Relaxed point defects in PbHfIn6B8O24 (R-3)

Each is one defect in a periodic cell, named by the atoms that it adds and removes. Nearby atoms may have rearranged, and its site needn't be the most stable one. Unless it was free, the lattice is the bulk crystal's, which may come from another functional.

One O vacancy (B16Hf2In12O47Pb2), relaxed in r2SCAN:
79
Lattice="4.8773 8.4477 0 4.8773 -8.4477 0 4.8773 2.8159 -10.6129" pbc="T T T"
In 7.313 7.021 -10.599
Pb 9.702 11.177 -10.532
O 6.645 0.254 -9.5
O 9.066 4.379 -9.365
O 6.232 5.607 -9.355
B 9.747 5.582 -9.387
O 11.135 5.584 -9.384
O 9.069 6.774 -9.382
B 7.38 1.386 -9.269
O 11.627 2.523 -9.347
B 9.743 -2.771 -9.198
O 9.088 -1.532 -9.228
O 11.421 0.144 -9.173
O 8.785 1.338 -9.25
B 12.237 1.29 -9.112
O 9.031 -3.897 -9.003
O 6.745 2.557 -9.048
O 8.677 9.622 -8.868
Hf 9.742 0.001 -7.976
In 7.298 4.214 -7.961
In 12.152 4.198 -7.974
In 5.073 -0.219 -7.808
B 7.169 -1.229 -6.874
O 10.435 3.891 -6.854
O 7.854 5.856 -6.85
O 7.991 -0.124 -6.776
O 10.697 -1.348 -6.688
O 10.381 1.519 -6.692
B 9.723 2.756 -6.701
B 7.23 7.041 -6.667
O 7.664 -2.466 -6.622
O 8.357 2.821 -6.566
O 5.523 4.051 -6.552
O 8.326 -5.576 -6.524
O 5.525 1.658 -6.485
B 4.834 2.843 -6.534
O 7.981 8.168 -6.462
In 9.695 -2.791 -5.317
Pb 4.922 -2.733 -5.332
In 12.183 1.394 -5.309
In 7.285 1.451 -5.284
O 9.002 -1.175 -4.1
O 6.224 -0.031 -4.088
B 9.728 0.01 -4.058
O 9.056 1.218 -4.062
O 6.633 5.435 -4.074
O 6.627 -5.426 -4.037
O 6.228 8.434 -4.045
B 7.347 -4.264 -3.891
B 4.861 0.05 -3.891
O 4.211 1.287 -3.898
O 6.547 3.041 -3.886
O 3.87 4.165 -3.921
B 7.286 4.233 -3.941
O 8.645 4.178 -3.856
O 6.702 -3.092 -3.715
O 4.16 -1.086 -3.701
In 7.308 -1.417 -2.655
In 9.752 2.816 -2.662
Hf 4.863 2.82 -2.646
In 7.293 7.052 -2.645
O 7.902 0.261 -1.617
O 5.543 6.719 -1.615
O 6 -6.987 -1.534
B 2.463 1.415 -1.386
B 7.271 1.434 -1.438
O 5.87 1.477 -1.402
O 3.211 2.608 -1.394
O 5.521 4.346 -1.395
B 4.859 5.577 -1.412
O 5.552 -4.041 -1.254
O 3.499 -2.82 -1.304
B 4.878 -2.833 -1.278
O 8.001 2.596 -1.288
O 8.368 -2.811 -1.24
O 5.596 -1.648 -1.249
O 3.113 0.207 -1.237
In 4.923 -0.03 -0.002
In 7.316 4.216 -0.029
